Relaxed structures from a DFT study of the gas-phase reaction Ru(chd)(CO)2 + Si(OH)(CH3)(OSiH3)2 → RuH(OSi(CH3)(OSiH3)2)(chd)(CO)2; second reactant: a molecular model of a silanol beside a methyl, surface modeled: a low-k organosilicate, chd: 1,3-cyclohexadiene

They can include metastable forms and fragments. Learned potentials proposed many of the starting structures.

A free molecule (9 C, 18 H, 5 O, 1 Ru and 3 Si atoms, singlet), relaxed in ωB97X-D3(BJ):
36
pbc="F F F"
Ru -0.588 0.068 -0.118
C 2.872 1.487 2.851
H 3.242 2.452 2.472
H 2.873 1.527 3.951
H 3.572 0.701 2.53
Si 1.172 1.155 2.205
O 1.109 1.001 0.616
O 0.179 2.329 2.795
Si -1.391 2.504 3.198
H -1.494 3.449 4.339
H -2.169 3.056 2.056
H -1.997 1.203 3.59
O 0.616 -0.282 2.868
Si -0.258 -1.367 2.044
H 0.016 -1.432 0.442
H -1.645 -1.577 2.504
H 0.419 -2.691 2.138
C 0.587 0.279 -2.208
H 1.055 1.238 -1.975
C -0.277 0.163 -3.404
H -0.534 1.079 -3.945
C -0.731 -1.027 -3.819
H -1.376 -1.088 -4.701
C -0.439 -2.302 -3.066
H -1.314 -2.54 -2.435
H -0.355 -3.145 -3.769
C 0.828 -2.215 -2.205
H 0.826 -3.003 -1.437
H 1.716 -2.41 -2.837
C 1.067 -0.855 -1.593
H 1.896 -0.744 -0.889
C -1.219 1.797 -0.67
O -1.591 2.83 -0.959
C -2.143 -0.778 -0.728
O -3.129 -1.263 -1.048
H -1.397 0.401 1.21
